Relaxed structures from a DFT study of interstitial N at the coincidence interface of Al-terminated θ-CuAl2(001) with O-terminated α-quartz SiO2(0001)

They can include metastable forms and reference structures, such as a clean host or a free molecule. Learned potentials proposed many of the starting structures, and made any amorphous part.

A periodic cell (Al64Cu32N), relaxed in r2SCAN:
97
Lattice="12.0028 0 0 0 12.0028 0 0 0 9.5995" pbc="T T T"
Al 8.112 1.012 0.013
Al 5.179 2.182 0.037
Al 4.008 5.115 0.014
Al 2.073 6.98 0.012
Al 0.902 9.911 0.034
Al 9.977 11.081 0.014
Cu 0.066 0.039 1.178
Cu 6.019 0.054 1.179
Cu 3.052 3.022 1.18
Cu 9.055 3.05 1.199
Cu 0.039 6.035 1.199
Cu 6.046 6.06 1.199
Cu 9.033 9.046 1.197
Cu 3.03 9.073 1.178
Al 4 1 2.408
Al 10.003 0.995 2.384
Al 0.995 2.098 2.406
Al 7.005 2.09 2.393
Al 5.084 4.01 2.394
Al 11.086 4.002 2.395
Al 2.094 5.084 2.387
Al 8.097 5.099 2.398
Al 3.989 7.01 2.386
Al 9.99 6.997 2.396
Al 0.998 8.086 2.393
Al 7.001 8.095 2.39
Al 5.088 10.001 2.405
Al 11.08 10.007 2.393
Al 2.087 11.095 2.403
Al 8.083 11.1 2.382
Cu 0.039 0.049 3.589
Cu 6.045 0.044 3.59
Cu 3.044 3.045 3.591
Cu 9.042 3.044 3.59
Cu 0.041 6.046 3.591
Cu 6.041 6.051 3.59
Cu 3.04 9.048 3.589
Cu 9.044 9.052 3.589
Al 2.085 1.002 4.776
Al 8.081 0.996 4.797
Al 5.093 2.096 4.773
Al 11.08 2.089 4.79
Al 1 4.007 4.787
Al 6.997 4.003 4.788
Al 3.993 5.084 4.796
Al 9.99 5.096 4.783
Al 2.092 7.01 4.795
Al 8.096 6.998 4.781
Al 5.079 8.087 4.79
Al 11.089 8.097 4.785
Al 0.989 9.999 4.769
Al 7.005 10.004 4.787
Al 3.996 11.093 4.775
Al 10.006 11.099 4.795
Cu 6.019 0.036 6.002
Cu 0.065 0.055 6.001
Cu 3.035 3.022 6.002
Cu 9.03 3.05 5.983
Cu 6.045 6.037 5.982
Cu 0.037 6.058 5.981
Cu 9.053 9.046 5.981
Cu 3.047 9.073 6.002
Al 0.907 2.182 7.143
Al 5.173 9.913 7.143
Al 9.974 1.015 7.166
Al 4.097 1.101 7.236
Al 7.006 2.096 7.191
Al 5.094 4.011 7.192
Al 11.037 4.049 7.182
Al 2.073 5.112 7.167
Al 8.091 5.096 7.184
Al 4.005 6.979 7.166
Al 9.99 6.998 7.185
Al 7.05 8.043 7.182
Al 0.991 8.082 7.193
Al 11.079 9.998 7.191
Al 1.982 10.993 7.236
Al 8.111 11.083 7.17
N 3.041 0.045 8.388
Cu 6.134 0.047 8.392
Cu 11.95 0.048 8.388
Cu 9.042 3.05 8.389
Cu 3.044 3.139 8.391
Cu 0.037 6.045 8.391
Cu 6.043 6.05 8.39
Cu 3.04 8.957 8.388
Cu 9.044 9.046 8.389
Al 1.986 1.103 9.544
Al 4.097 10.993 9.544
Al 11.08 2.099 9.584
Al 0.996 4.01 9.589
Al 7.049 4.054 9.597
Al 9.991 5.098 9.597
Al 8.095 7 9.595
Al 11.038 8.041 9.596
Al 5.089 8.086 9.588
Al 7.007 9.998 9.587

A periodic cell (Al64Cu32N), relaxed in r2SCAN:
97
Lattice="12.0028 0 0 0 12.0028 0 0 0 9.5995" pbc="T T T"
Cu 0.027 0.006 1.197
Cu 6.028 0.032 1.178
Cu 3.018 3.043 1.175
Cu 9.016 3.019 1.177
Cu 6.005 6.03 1.176
Cu 0.007 6.058 1.193
Cu 2.992 9.041 1.197
Cu 9.042 9.025 1.194
Al 9.883 6.899 2.333
Al 2.155 11.171 2.337
Al 4.025 1.04 2.378
Al 9.972 0.993 2.386
Al 0.986 2.098 2.363
Al 6.966 2.079 2.38
Al 5.069 3.982 2.377
Al 11.052 3.965 2.361
Al 8.011 5.025 2.379
Al 2.061 5.069 2.383
Al 3.98 6.981 2.391
Al 1.073 7.975 2.432
Al 6.949 8.067 2.362
Al 5.084 10.002 2.362
Al 10.964 10.088 2.429
Al 8.053 11.084 2.385
Cu 6.018 0.033 3.586
Cu 0.018 0.124 3.586
Cu 3.021 3.035 3.583
Cu 9.019 3.029 3.585
Cu 0.013 5.94 3.582
Cu 6.018 6.03 3.585
N 0.019 9.036 3.584
Cu 3.112 9.033 3.587
Cu 8.927 9.032 3.581
Al 10.963 7.977 4.732
Al 1.076 10.089 4.738
Al 2.066 0.997 4.781
Al 8.011 1.037 4.793
Al 5.071 2.082 4.79
Al 11.056 2.1 4.808
Al 0.986 3.969 4.805
Al 6.97 3.984 4.792
Al 4.025 5.03 4.792
Al 9.967 5.068 4.782
Al 2.15 6.9 4.834
Al 8.054 6.984 4.784
Al 5.087 8.064 4.808
Al 6.95 9.999 4.803
Al 3.982 11.084 4.785
Al 9.889 11.168 4.832
Cu 0.01 0.006 5.972
Cu 6.01 0.032 5.994
Cu 3.02 3.022 5.992
Cu 9.017 3.043 5.994
Cu 6.03 6.031 5.993
Cu 0.024 6.058 5.971
Cu 2.993 9.025 5.974
Cu 9.043 9.043 5.971
Al 3.973 0.984 7.187
Al 9.982 0.991 7.184
Al 0.965 2.069 7.179
Al 6.965 2.081 7.193
Al 5.071 3.984 7.19
Al 11.069 3.997 7.179
Al 2.059 5.074 7.185
Al 8.062 5.075 7.188
Al 3.98 6.991 7.184
Al 9.968 6.983 7.196
Al 0.973 8.079 7.198
Al 6.981 8.084 7.178
Al 5.054 9.983 7.18
Al 11.066 9.988 7.199
Al 2.068 11.083 7.203
Al 8.057 11.077 7.186
Cu 0.017 0.031 8.385
Cu 6.017 0.028 8.385
Cu 3.016 3.034 8.383
Cu 9.02 3.028 8.385
Cu 0.015 6.035 8.382
Cu 6.019 6.036 8.385
Cu 3.018 9.031 8.386
Cu 9.017 9.035 8.382
Al 2.06 0.993 9.58
Al 8.058 0.987 9.587
Al 5.07 2.082 9.579
Al 11.072 2.069 9.588
Al 0.964 3.997 9.585
Al 6.963 3.981 9.578
Al 3.976 5.075 9.58
Al 9.978 5.071 9.581
Al 2.065 6.98 9.57
Al 8.056 6.99 9.581
Al 5.056 8.085 9.592
Al 11.062 8.081 9.563
Al 0.97 9.988 9.571
Al 6.978 9.982 9.591
Al 3.98 11.075 9.582
Al 9.971 11.083 9.57

A periodic cell (Al60Cu30NO60Si25), relaxed in r2SCAN with the first 33 atoms held:
176
Lattice="6.0007 6.0007 0 -12.0015 6.0007 0 0.1169 0.6609 22.6178" pbc="T T T"
Al 0.619 3.66 0.053
Al -5.55 5.508 0.087
Al 3.239 3.536 0.199
Al -7.924 4.222 0.271
Cu -5.971 8.107 0.367
Cu 0.267 1.267 0.821
Al 4.254 6.035 0.824
Al -0.19 6.169 0.822
Cu -5.81 2.96 0.87
Al -7.875 6.956 1.012
Cu -3.74 4.125 1.244
Al -4.161 9.247 1.242
Si 0.973 8.276 19.82
Si -8.948 5.575 20.029
Si -3.844 6.82 20.084
Si -0.735 3.488 20.204
Si -7.188 10.127 20.227
O -0.461 8.734 20.315
O -10.153 6.341 20.795
O -2.442 6.659 20.939
O -5.091 6.608 21.023
O 2.003 7.923 21.016
O -8.457 9.69 21.11
O -2.273 10.514 21.092
O 0.512 3.317 21.195
O -2.027 3.926 21.155
Al -1.923 8.589 21.187
O -5.868 10.186 21.176
Cu -9.641 8.009 22.038
Al -5.25 11.638 22.083
Al -3.192 2.905 22.272
Al -2.028 5.475 22.258
Cu 2.129 6.307 22.436
Cu -1.998 7.81 1.082
Cu -9.87 5.688 1.426
Cu -1.134 3.557 1.748
Cu -4.167 6.725 1.745
Cu 1.955 7.002 1.818
Cu -7.149 9.662 1.955
Al -2.202 5.621 2.868
Al 0.867 4.756 2.983
Al -5.195 4.734 3.071
Al -6.101 7.645 3.084
Al -0.174 7.647 3.113
Al -0.258 1.574 3.16
Al -9.227 8.812 3.202
Al -3.175 2.801 3.264
Al 3.836 5.584 3.346
Al -8.029 5.69 3.272
Al -3.019 8.526 3.339
Al -5.039 10.477 3.373
Cu -10.149 6.654 4.116
Cu -1.078 3.675 4.248
Cu -1.059 9.645 4.202
Cu -4.117 6.611 4.327
Cu 1.877 6.676 4.307
Cu -7.108 9.609 4.417
Al -2.041 1.614 5.491
Al -5.017 2.698 5.475
Al 0.974 2.651 5.46
Al -3.104 4.623 5.474
Al -6.106 5.664 5.492
Al -0.098 5.661 5.459
Al -2.026 7.489 5.541
Al -8.08 7.571 5.476
Al -3.162 10.536 5.459
Al -5.074 8.625 5.573
Al -6.184 11.698 5.558
Al 2.855 4.573 5.662
Cu -1.064 3.626 6.648
Cu -10.097 6.578 6.624
Cu -1.069 9.59 6.558
Cu -4.092 6.597 6.78
Cu 1.988 6.639 6.781
Cu -7.125 9.624 6.833
Al -7.957 5.669 7.629
Al -0.142 7.46 7.729
Al -4.942 4.497 7.829
Al 0.975 4.6 7.804
Al -5.013 10.466 7.801
Al -0.03 1.583 7.93
Al -2.982 2.589 7.937
Al -2.125 5.593 7.935
Al -3.061 8.573 7.892
Al -6.075 7.552 7.964
Al -9.186 8.531 7.951
Al 4.113 5.607 8.426
Cu -0.977 9.486 8.856
Cu -1.021 3.685 9.054
Cu -10.047 6.33 9.064
Cu -4.084 6.703 9.348
Cu 1.889 6.658 9.281
Cu -7.088 9.307 9.262
Al -2.622 10.621 10.037
Al -7.951 7.147 10.074
N 4.631 5.035 10.228
Al -5.967 5.297 10.227
Al 0.638 8.51 10.236
Al 0.875 4.282 10.443
Al -2.129 7.9 10.424
Al -2.382 2.569 10.63
Al -5.588 11.238 10.609
Al -5.543 8.101 10.831
Al 1.596 1.897 10.925
Al -1.656 5.33 10.862
Al 3.208 5.777 11.095
O -5.312 3.948 11.486
O -2.543 9.515 11.516
O -8.784 7.628 11.723
O -5.03 9.786 11.669
O -2.74 4.058 11.775
O -0.124 5.078 11.866
O -11.418 6.634 11.859
O 4.09 7.302 11.856
O -6.282 7.66 12.396
Si -4.152 4.205 12.616
O 2.349 5.547 12.581
Si -3.717 9.599 12.651
Si -0.66 0.962 12.87
Si -7.751 7.886 12.968
Si 0.854 5.546 13.103
O -4.33 5.683 13.207
O -3.599 8.205 13.433
O -8.043 9.37 13.54
O 0.304 6.981 13.638
O -0.333 2.266 13.711
O -3.629 10.843 13.651
O -4.212 3.12 13.797
O 5.149 5.676 13.809
Si -3.904 6.846 14.246
O -8.061 6.867 14.177
O 0.845 4.5 14.33
Si -7.411 10.382 14.618
Si 1.017 7.998 14.681
Si -8.866 5.653 14.835
Si -0.023 3.291 14.914
O -2.563 6.33 14.991
O -5.062 7.16 15.316
O -1.414 3.917 15.41
O -6.231 9.57 15.399
O -7.828 4.646 15.526
O 2.092 7.163 15.537
O -0.086 8.683 15.636
O 3.514 4.887 15.691
O -9.951 6.209 15.888
O 0.769 2.525 16.071
Si -2.092 5.219 16.079
Si -5.729 8.288 16.264
Si 2.679 6.003 16.505
Si -0.95 9.729 16.509
O -3.406 4.577 16.754
Si -10.55 7.325 16.903
O -6.923 7.516 17.033
O -1.047 5.968 17.058
O 1.48 5.204 17.252
O -4.614 8.828 17.305
O -5.959 4.66 17.379
O 3.675 6.777 17.506
O -1.988 8.946 17.485
O -11.698 6.628 17.795
O -9.376 7.962 17.821
Si -4.453 4.669 17.968
Si 0.186 5.717 18.093
Si -3.389 9.234 18.24
Si -7.844 7.802 18.34
Si 4.888 6.796 18.567
O -4.057 6.067 18.688
O -3.483 10.763 18.724
O 0.717 7.046 18.801
O -4.273 3.453 18.985
O -7.146 9.113 18.964
O -0.388 4.665 19.157
O -1.135 2.185 19.369
O -7.847 6.624 19.455
O 4.657 5.618 19.623
O -3.424 8.393 19.672

A periodic cell (Al60Cu30NO60Si25), relaxed in r2SCAN with the first 33 atoms held:
176
Lattice="6.0007 6.0007 0 -12.0015 6.0007 0 0.1169 0.6609 22.6178" pbc="T T T"
Al 0.619 3.66 0.053
Al -5.55 5.508 0.087
Al 3.239 3.536 0.199
Al -7.924 4.222 0.271
Cu -5.971 8.107 0.367
Cu 0.267 1.267 0.821
Al 4.254 6.035 0.824
Al -0.19 6.169 0.822
Cu -5.81 2.96 0.87
Al -7.875 6.956 1.012
Cu -3.74 4.125 1.244
Al -4.161 9.247 1.242
Si 0.973 8.276 19.82
Si -8.948 5.575 20.029
Si -3.844 6.82 20.084
Si -0.735 3.488 20.204
Si -7.188 10.127 20.227
O -0.461 8.734 20.315
O -10.153 6.341 20.795
O -2.442 6.659 20.939
O -5.091 6.608 21.023
O 2.003 7.923 21.016
O -8.457 9.69 21.11
O -2.273 10.514 21.092
O 0.512 3.317 21.195
O -2.027 3.926 21.155
Al -1.923 8.589 21.187
O -5.868 10.186 21.176
Cu -9.641 8.009 22.038
Al -5.25 11.638 22.083
Al -3.192 2.905 22.272
Al -2.028 5.475 22.258
Cu 2.129 6.307 22.436
Cu -1.999 7.81 1.081
Cu -9.878 5.688 1.425
Cu -1.162 3.525 1.74
Cu -4.177 6.729 1.748
Cu 1.941 6.985 1.815
Cu -7.159 9.65 1.947
Al -2.217 5.606 2.87
Al 0.826 4.708 2.976
Al -5.204 4.726 3.078
Al -6.121 7.637 3.087
Al -0.213 7.642 3.104
Al -0.312 1.542 3.158
Al -9.257 8.784 3.182
Al -3.219 2.78 3.255
Al 3.795 5.563 3.324
Al -8.071 5.692 3.271
Al -3.037 8.519 3.34
Al -5.055 10.463 3.373
Cu -10.193 6.641 4.138
Cu -1.093 9.657 4.186
Cu -1.138 3.635 4.251
Cu -4.141 6.612 4.33
Cu 1.824 6.653 4.277
Cu -7.135 9.595 4.398
Al 0.888 2.608 5.446
Al -3.168 4.621 5.447
Al -0.167 5.628 5.406
Al 0.938 8.693 5.431
Al -2.12 1.577 5.534
Al -6.141 5.674 5.484
Al -2.063 7.482 5.547
Al -8.132 7.567 5.468
Al -3.195 10.537 5.477
Al -6.234 11.696 5.546
Al 2.789 4.52 5.581
Al -5.1 8.624 5.57
Cu -1.116 9.602 6.541
Cu -10.153 6.579 6.643
Cu -1.189 3.595 6.655
Cu 1.891 6.593 6.71
Cu -4.132 6.593 6.793
Cu -7.148 9.582 6.815
Al -7.931 5.716 7.624
Al 0.907 4.389 7.664
Al -0.212 7.473 7.658
Al -4.877 4.393 7.752
Al -5.071 10.493 7.827
Al -2.18 5.589 7.933
Al -3.066 8.629 7.902
Al -0.09 1.574 8.004
Al 3.926 5.581 8.015
Al -6.046 7.644 8.008
Al -9.163 8.538 7.969
Al -3.058 2.345 8.251
Cu -0.911 9.539 8.842
Cu -1.074 3.712 9.044
Cu 1.61 6.174 9.059
Cu -9.983 6.332 9.055
Cu -7.055 9.601 9.312
Cu -4.03 6.815 9.367
Al -8.475 4.711 10.107
Al -7.916 7.273 10.057
Al -5.889 5.413 10.174
N 2.347 7.871 10.207
Al 0.679 8.635 10.258
Al 0.87 4.197 10.432
Al -2.023 7.973 10.418
Al -5.505 11.115 10.541
Al -5.538 8.208 10.843
Al -2.152 2.763 10.861
Al -1.613 5.442 10.864
Al -10.395 7.829 10.925
Al 3.002 6.184 10.972
O -5.244 4.061 11.46
O -2.406 9.547 11.564
O -8.772 7.642 11.73
O -4.893 9.768 11.696
O -1.734 1.288 11.845
O -11.348 6.497 11.837
O -2.659 4.185 11.916
O -0.104 5.075 11.861
O -6.274 7.719 12.393
O 2.329 5.752 12.509
Si -4.139 4.266 12.646
Si -3.595 9.6 12.685
Si -0.536 0.886 12.886
Si -7.743 7.919 12.972
Si 0.863 5.579 13.085
O -4.372 5.718 13.264
O -3.512 8.209 13.473
O -8.057 9.4 13.546
O -0.174 2.209 13.695
O 0.249 6.965 13.68
O -3.557 10.851 13.677
O -4.245 3.112 13.762
O 5.218 5.651 13.859
O -8.027 6.903 14.191
O 0.947 4.481 14.268
Si -3.874 6.863 14.282
Si -7.402 10.375 14.643
Si 0.998 8.002 14.679
Si 0.06 3.291 14.872
Si -8.825 5.689 14.857
O -2.544 6.311 15.007
O -1.352 3.924 15.315
O -5.03 7.179 15.346
O -6.245 9.551 15.432
O 2.084 7.176 15.533
O -7.793 4.7 15.575
O -0.09 8.7 15.637
O 3.522 4.91 15.695
O -9.936 6.242 15.884
O 0.806 2.569 16.087
Si -2.044 5.184 16.058
Si -5.721 8.283 16.295
Si 2.688 6.026 16.505
Si -0.926 9.75 16.53
O -3.331 4.522 16.77
Si -10.535 7.348 16.909
O -1.003 5.937 17.033
O -6.908 7.493 17.056
O 1.513 5.209 17.267
O -4.607 8.834 17.326
O -5.903 4.661 17.38
O 3.685 6.809 17.496
O -1.969 8.964 17.5
O -11.691 6.648 17.787
O -9.362 7.967 17.84
Si -4.398 4.655 17.968
Si 0.207 5.709 18.095
Si -3.376 9.24 18.25
Si -7.832 7.796 18.356
Si 4.894 6.802 18.561
O -4.018 6.06 18.684
O -3.481 10.771 18.722
O 0.714 7.049 18.797
O -4.253 3.446 18.996
O -7.131 9.106 18.972
O -0.379 4.662 19.156
O -1.133 2.181 19.377
O -7.838 6.621 19.471
O 4.659 5.611 19.602
O -3.419 8.396 19.679

A periodic cell (Al60Cu30NO60Si25), relaxed in r2SCAN with the first 33 atoms held:
176
Lattice="6.0007 6.0007 0 -12.0015 6.0007 0 0.1169 0.6609 22.6178" pbc="T T T"
Al 0.619 3.66 0.053
Al -5.55 5.508 0.087
Al 3.239 3.536 0.199
Al -7.924 4.222 0.271
Cu -5.971 8.107 0.367
Cu 0.267 1.267 0.821
Al 4.254 6.035 0.824
Al -0.19 6.169 0.822
Cu -5.81 2.96 0.87
Al -7.875 6.956 1.012
Cu -3.74 4.125 1.244
Al -4.161 9.247 1.242
Si 0.973 8.276 19.82
Si -8.948 5.575 20.029
Si -3.844 6.82 20.084
Si -0.735 3.488 20.204
Si -7.188 10.127 20.227
O -0.461 8.734 20.315
O -10.153 6.341 20.795
O -2.442 6.659 20.939
O -5.091 6.608 21.023
O 2.003 7.923 21.016
O -8.457 9.69 21.11
O -2.273 10.514 21.092
O 0.512 3.317 21.195
O -2.027 3.926 21.155
Al -1.923 8.589 21.187
O -5.868 10.186 21.176
Cu -9.641 8.009 22.038
Al -5.25 11.638 22.083
Al -3.192 2.905 22.272
Al -2.028 5.475 22.258
Cu 2.129 6.307 22.436
Cu -2.004 7.809 1.082
Cu -9.87 5.679 1.41
Cu -1.167 3.577 1.734
Cu -4.196 6.748 1.747
Cu 1.933 7.018 1.805
Cu -7.159 9.683 1.947
Al -2.229 5.654 2.856
Al 0.813 4.75 2.975
Al -0.318 1.605 3.15
Al -5.212 4.768 3.083
Al -6.139 7.681 3.089
Al -0.227 7.704 3.096
Al -3.228 2.818 3.248
Al 2.732 2.827 3.185
Al 3.777 5.612 3.328
Al -8.091 5.741 3.292
Al -3.011 8.55 3.332
Al -5.052 10.485 3.385
Cu -10.215 6.689 4.147
Cu -7.104 3.717 4.226
Cu -1.16 3.702 4.234
Cu -4.165 6.675 4.33
Cu 1.796 6.711 4.256
Cu -7.158 9.643 4.404
Al 0.871 2.694 5.449
Al -5.084 2.757 5.433
Al -3.182 4.687 5.437
Al -0.211 5.713 5.389
Al -2.134 1.653 5.511
Al -6.173 5.745 5.49
Al -8.164 7.63 5.492
Al -3.217 10.594 5.506
Al -6.25 11.745 5.522
Al 2.741 4.587 5.575
Al -2.102 7.582 5.576
Al -5.135 8.691 5.595
Cu -1.18 3.679 6.629
Cu -1.131 9.686 6.587
Cu -10.183 6.634 6.663
Cu 1.85 6.684 6.665
Cu -4.198 6.676 6.806
Cu -7.223 9.677 6.836
Al 0.849 4.615 7.743
Al -7.971 5.827 7.665
Al -0.205 7.58 7.727
Al -4.838 4.429 7.751
Al -2.157 5.787 7.824
Al -5.163 10.586 7.84
Al -0.121 1.667 7.934
Al 3.877 5.738 7.91
Al -9.291 8.661 7.935
Al -3.12 8.755 7.908
Al -6.077 7.845 8.067
Al -2.955 2.424 8.186
Cu -0.92 9.676 8.893
Cu -1.238 3.904 8.976
Cu -10.104 6.385 9.106
Cu 1.739 6.522 9.077
Cu -4.011 6.892 9.393
Cu -7.269 9.813 9.395
Al -6.095 5.744 9.831
Al -8.124 7.502 10.049
Al 0.869 8.583 10.066
Al -8.522 4.825 10.178
Al -2.056 8.135 10.364
Al 0.733 4.612 10.474
Al -5.571 11.046 10.6
Al 3.306 5.785 10.728
Al -1.927 5.524 10.789
Al -5.704 8.177 10.885
Al -1.498 2.809 11.044
Al -10.623 7.617 11.071
N 0.301 2.997 11.222
O -4.965 3.359 11.618
O -2.441 9.612 11.606
O -0.335 5.57 11.705
O -8.964 7.773 11.748
O -4.929 9.665 11.66
O 4.105 7.134 11.809
O 2.091 5.229 11.948
O -2.497 4.104 11.977
O -11.465 6.285 12.027
O -6.451 7.804 12.453
Si -3.987 3.996 12.696
Si -3.663 9.442 12.68
Si 0.785 5.545 12.893
Si 5.252 6.708 12.95
Si -7.929 7.825 13.022
O -4.416 5.491 13.18
O -3.542 7.957 13.269
O 0.612 6.979 13.596
O 4.876 5.422 13.81
O -3.748 10.53 13.843
O -0.504 1.975 13.878
O -8.333 9.134 13.879
O -3.917 3.086 14.037
O 0.733 4.376 14
O -8.148 6.563 13.985
Si -3.885 6.656 14.172
Si 0.027 3.182 14.818
Si 1.2 7.939 14.754
Si -7.51 10.18 14.773
Si -8.882 5.452 14.856
O -2.519 6.13 14.881
O -4.965 7.078 15.295
O -6.212 9.436 15.393
O -1.252 3.827 15.534
O -7.758 4.524 15.516
O 2.169 7.003 15.613
O 0.013 8.576 15.654
O 1.04 2.52 15.872
O -9.88 6.104 15.936
O 3.573 4.737 15.954
Si -2.019 5.137 16.068
Si -5.637 8.19 16.26
Si -0.862 9.639 16.509
Si 2.705 5.899 16.65
O -3.314 4.524 16.795
Si -10.462 7.324 16.835
O -1.024 5.985 17.025
O -6.815 7.437 17.076
O -5.881 4.616 17.336
O -4.519 8.793 17.261
O 1.469 5.125 17.352
O -1.904 8.911 17.527
O 3.654 6.759 17.612
O 0.306 0.736 17.699
O -9.3 7.934 17.782
Si -4.396 4.651 17.971
Si 0.161 5.72 18.11
Si -3.328 9.219 18.236
Si -7.784 7.774 18.341
Si 4.939 6.809 18.567
O -4.046 6.065 18.684
O -3.455 10.75 18.715
O 0.71 7.06 18.784
O -4.251 3.453 19.012
O -7.129 9.106 18.965
O -0.452 4.699 19.179
O -1.105 2.184 19.377
O -7.832 6.618 19.477
O 4.761 5.619 19.616
O -3.416 8.392 19.673

A periodic cell (Al60Cu30NO60Si25), relaxed in r2SCAN with the first 33 atoms held:
176
Lattice="6.0007 6.0007 0 -12.0015 6.0007 0 0.1169 0.6609 22.6178" pbc="T T T"
Al 0.619 3.66 0.053
Al -5.55 5.508 0.087
Al 3.239 3.536 0.199
Al -7.924 4.222 0.271
Cu -5.971 8.107 0.367
Cu 0.267 1.267 0.821
Al 4.254 6.035 0.824
Al -0.19 6.169 0.822
Cu -5.81 2.96 0.87
Al -7.875 6.956 1.012
Cu -3.74 4.125 1.244
Al -4.161 9.247 1.242
Si 0.973 8.276 19.82
Si -8.948 5.575 20.029
Si -3.844 6.82 20.084
Si -0.735 3.488 20.204
Si -7.188 10.127 20.227
O -0.461 8.734 20.315
O -10.153 6.341 20.795
O -2.442 6.659 20.939
O -5.091 6.608 21.023
O 2.003 7.923 21.016
O -8.457 9.69 21.11
O -2.273 10.514 21.092
O 0.512 3.317 21.195
O -2.027 3.926 21.155
Al -1.923 8.589 21.187
O -5.868 10.186 21.176
Cu -9.641 8.009 22.038
Al -5.25 11.638 22.083
Al -3.192 2.905 22.272
Al -2.028 5.475 22.258
Cu 2.129 6.307 22.436
Cu -1.996 7.809 1.08
Cu -9.873 5.687 1.426
Cu -1.15 3.544 1.733
Cu -4.173 6.733 1.748
Cu 1.947 7.004 1.806
Cu -7.142 9.662 1.941
Al -2.209 5.618 2.865
Al 0.858 4.727 2.96
Al -5.197 4.739 3.078
Al -6.11 7.644 3.09
Al -0.196 7.658 3.106
Al -0.274 1.566 3.155
Al -9.234 8.798 3.193
Al -3.201 2.803 3.252
Al 3.818 5.572 3.326
Al -8.05 5.695 3.274
Al -3.011 8.527 3.337
Al -5.032 10.471 3.379
Cu -10.167 6.65 4.134
Cu -1.1 3.669 4.224
Cu -1.072 9.667 4.204
Cu -4.118 6.618 4.331
Cu 1.849 6.671 4.263
Cu -7.113 9.609 4.399
Al -5.031 2.709 5.449
Al -0.133 5.659 5.402
Al -2.065 1.605 5.47
Al 0.933 2.636 5.452
Al -3.13 4.626 5.468
Al -6.116 5.687 5.497
Al -8.107 7.583 5.473
Al -3.17 10.548 5.483
Al -6.203 11.705 5.548
Al 2.819 4.541 5.601
Al -2.036 7.503 5.555
Al -5.08 8.636 5.571
Cu -1.101 3.639 6.624
Cu -10.123 6.596 6.639
Cu -1.088 9.616 6.562
Cu 1.934 6.616 6.692
Cu -4.102 6.615 6.787
Cu -7.133 9.603 6.817
Al -7.921 5.723 7.629
Al 0.908 4.506 7.735
Al -0.161 7.497 7.678
Al -4.91 4.484 7.819
Al -5.061 10.509 7.828
Al -3.005 2.539 7.883
Al -2.138 5.618 7.936
Al -3.067 8.64 7.905
Al -0.045 1.611 7.984
Al 3.967 5.638 8.046
Al -6.046 7.646 7.993
Al -9.172 8.583 7.963
Cu -0.913 9.515 8.871
Cu -9.983 6.354 9.048
Cu -1.123 3.674 9.054
Cu 1.743 6.343 9.079
Cu -7.048 9.6 9.298
Cu -4.064 6.785 9.353
Al -8.51 4.702 10.091
Al -7.924 7.278 10.05
Al -5.926 5.402 10.217
Al 0.854 4.198 10.415
Al -2.117 7.942 10.425
Al 0.505 8.581 10.451
Al -5.509 11.118 10.536
N 2.072 7.74 10.584
Al -2.36 2.694 10.782
Al -5.551 8.211 10.836
Al -1.644 5.388 10.871
Al -10.401 7.838 10.929
Al 2.913 6.16 11.127
O -5.344 4.097 11.537
O -2.456 9.551 11.554
O -8.777 7.634 11.73
O -4.93 9.771 11.711
O -1.76 1.26 11.824
O -11.361 6.505 11.822
O -2.722 4.164 11.876
O -0.102 5.093 11.851
O -6.276 7.695 12.383
O 2.347 5.589 12.645
Si -4.171 4.273 12.664
Si -3.626 9.608 12.693
Si -0.561 0.883 12.866
Si -7.741 7.897 12.971
Si 0.834 5.553 13.125
O -4.355 5.739 13.268
O -3.512 8.225 13.492
O -8.05 9.373 13.552
O -0.208 2.2 13.692
O 0.267 6.983 13.662
O -3.583 10.862 13.68
O -4.254 3.142 13.804
O 5.211 5.639 13.837
O -8.015 6.877 14.188
O 0.821 4.496 14.339
Si -3.862 6.872 14.296
Si -7.406 10.37 14.633
Si 0.998 8.005 14.69
Si -0.016 3.255 14.899
Si -8.832 5.68 14.861
O -2.53 6.304 15.009
O -1.44 3.85 15.354
O -5.017 7.183 15.364
O -6.242 9.556 15.429
O 2.078 7.169 15.541
O -7.811 4.674 15.571
O 3.514 4.902 15.684
O -0.098 8.682 15.656
O -9.932 6.244 15.892
O 0.757 2.539 16.101
Si -2.07 5.162 16.065
Si -5.727 8.289 16.298
Si 2.691 6.017 16.505
Si -0.944 9.732 16.537
O -3.384 4.546 16.766
Si -10.545 7.339 16.919
O -1.003 5.897 17.027
O -6.92 7.498 17.05
O 1.523 5.202 17.282
O -4.629 8.843 17.344
O -5.941 4.653 17.402
O 3.698 6.798 17.489
O -1.989 8.941 17.5
O -11.682 6.623 17.81
O -9.372 7.977 17.838
Si -4.431 4.663 17.977
Si 0.209 5.705 18.095
Si -3.387 9.237 18.256
Si -7.841 7.801 18.352
Si 4.897 6.797 18.566
O -4.038 6.069 18.684
O -3.475 10.77 18.721
O 0.706 7.057 18.786
O -4.258 3.455 19.003
O -7.138 9.112 18.967
O -0.375 4.671 19.17
O -1.131 2.186 19.367
O -7.845 6.627 19.469
O 4.65 5.617 19.617
O -3.424 8.398 19.687
